Relaxed surfaces of Sc4Ta2C5 (C2/m)

Miller indices refer to the conventional cell with roughly a = 5.7 Å, b = 9.8 Å, c = 5.6 Å, beta = 109.6°. A slab's termination, or an adsorbate's site, needn't be the most stable one. Unless it was free, the lattice is the bulk crystal's, which may come from another functional.

A (131) slab (25 C, 20 Sc and 10 Ta atoms, net moment 2 μB), relaxed in r2SCAN:
55
Lattice="7.2339 0 0 -3.0272 8.8474 0 0 0 24.2132" pbc="T T F"
C 2.2 0.733 7.488
Sc 4.44 1.524 7.467
C 0.669 5.197 7.484
Sc 2.87 5.93 7.47
C -0.593 2.274 7.625
Sc 1.637 3.039 7.576
C 3.872 3.827 7.613
Sc 0.171 7.477 7.569
C 2.365 8.205 7.597
Ta 0.095 0.326 7.746
Ta -1.245 4.236 7.751
C 0.153 0.092 9.753
Sc 2.365 0.813 9.759
Ta 3.679 3.964 9.827
C -1.334 4.453 9.762
Sc 0.825 5.237 9.776
C 3.032 5.984 9.796
Ta 2.319 7.974 9.831
C 1.741 3.07 9.916
Sc -1.974 6.742 9.916
C 0.209 7.494 9.865
Sc -0.449 2.323 9.961
Sc 0.229 0.084 12.043
C 3.766 3.771 12.035
C 2.257 8.185 12
C 2.449 0.844 12.107
Ta 1.774 2.843 12.114
Sc -1.308 4.505 12.065
Sc 3.179 6.029 12.148
Ta 0.096 7.692 12.099
Sc 4.668 1.604 12.17
C -0.386 2.35 12.214
C -1.896 6.763 12.178
C 1.661 3.041 14.348
Sc 3.845 3.793 14.297
C 0.129 7.465 14.297
Sc 2.319 8.212 14.252
Ta -0.448 2.561 14.383
C -1.161 4.551 14.417
Sc 1.046 5.298 14.437
Ta -1.808 6.57 14.386
Sc 2.533 0.874 14.454
C 4.745 1.596 14.461
C 3.204 6.081 14.451
Ta 4.803 1.361 16.467
Ta 3.115 6.299 16.463
C -0.494 2.33 16.616
Sc 1.7 3.058 16.644
C -2.001 6.708 16.6
Sc 0.233 7.495 16.637
C 2.463 8.261 16.588
Sc 0.458 0.163 16.746
C 2.698 0.955 16.725
Sc -0.999 4.605 16.743
C 1.201 5.338 16.73

A (10-1) slab (25 C, 20 Sc and 10 Ta atoms, net moment 2.5 μB), relaxed in r2SCAN:
55
Lattice="6.365 0 0 0 9.8094 0 0 0 24.7484" pbc="T T F"
Ta 3.193 0 7.747
C 1.601 1.502 7.732
C 4.764 1.517 7.722
Sc 0.056 3.113 7.705
Sc 3.13 3.113 7.715
C 1.587 4.905 7.74
Sc 0.056 6.696 7.705
Sc 3.13 6.696 7.715
C 1.601 8.308 7.732
C 4.764 8.292 7.722
Ta 0 0 7.987
Ta 1.586 4.905 9.751
Sc 4.78 1.756 10.031
C 3.19 3.382 10.026
C 6.356 3.39 10.016
C 3.19 6.428 10.026
C 6.356 6.419 10.016
Sc 4.78 8.053 10.031
C 0 0 10.056
Sc 1.588 1.742 10.057
Sc 1.588 8.068 10.057
Ta 4.776 4.905 10.283
Ta 6.36 0 12.125
C 1.593 1.522 12.374
C 4.776 1.506 12.374
Sc 3.201 3.148 12.376
Sc 6.35 3.148 12.372
C 4.776 4.905 12.374
Sc 3.201 6.661 12.376
Sc 6.35 6.661 12.372
C 1.593 8.288 12.374
C 4.776 8.303 12.374
Ta 3.192 0 12.623
Ta 4.776 4.905 14.465
C 3.186 0 14.693
Sc 1.598 1.742 14.692
Sc 4.771 1.756 14.718
C 3.195 3.39 14.732
C 6.362 3.382 14.722
C 3.195 6.419 14.732
C 6.362 6.428 14.722
Sc 1.598 8.068 14.692
Sc 4.771 8.053 14.718
Ta 1.601 4.905 14.997
Ta 3.186 0 16.761
Ta 6.359 0 17.001
C 1.586 1.502 17.016
C 4.787 1.517 17.027
Sc 0.056 3.113 17.034
Sc 3.13 3.113 17.044
C 1.6 4.905 17.009
Sc 0.056 6.696 17.034
Sc 3.13 6.696 17.044
C 1.586 8.308 17.016
C 4.787 8.292 17.027

A (021) slab (15 C, 12 Sc and 6 Ta atoms), relaxed in r2SCAN:
33
Lattice="5.6535 0 0 -0.7517 7.1947 0 0 0 24.9035" pbc="T T F"
Sc 0.655 0.344 7.485
C -0.167 2.317 7.856
C 3.925 6.271 8.139
Ta 4.583 4.162 8.268
Sc 3.718 1.227 8.624
C 2.865 3.351 8.957
Sc 1.982 5.495 9.252
C 1.76 0.402 9.405
Ta 1.106 2.48 9.67
C -0.004 4.388 9.98
Sc 4.777 6.491 10.314
Sc 3.717 3.562 11.081
C 2.836 5.672 11.344
Ta 2.526 0.365 11.653
C 1.772 2.449 11.741
Sc 0.892 4.558 12.098
C 0 6.687 12.452
Sc -0.14 1.622 12.806
C 4.633 3.731 13.162
Ta 3.879 5.814 13.251
C 3.57 0.507 13.559
Sc 2.688 2.617 13.822
Sc 0.877 6.883 14.589
C 0.756 1.792 14.924
Ta -0.354 3.699 15.234
C 4.645 5.777 15.499
Sc 4.423 0.684 15.652
C 3.54 2.828 15.947
Sc 2.687 4.953 16.279
Ta 1.822 2.017 16.635
C 1.729 7.103 16.764
C 0.919 3.862 17.047
Sc 0.097 5.836 17.418
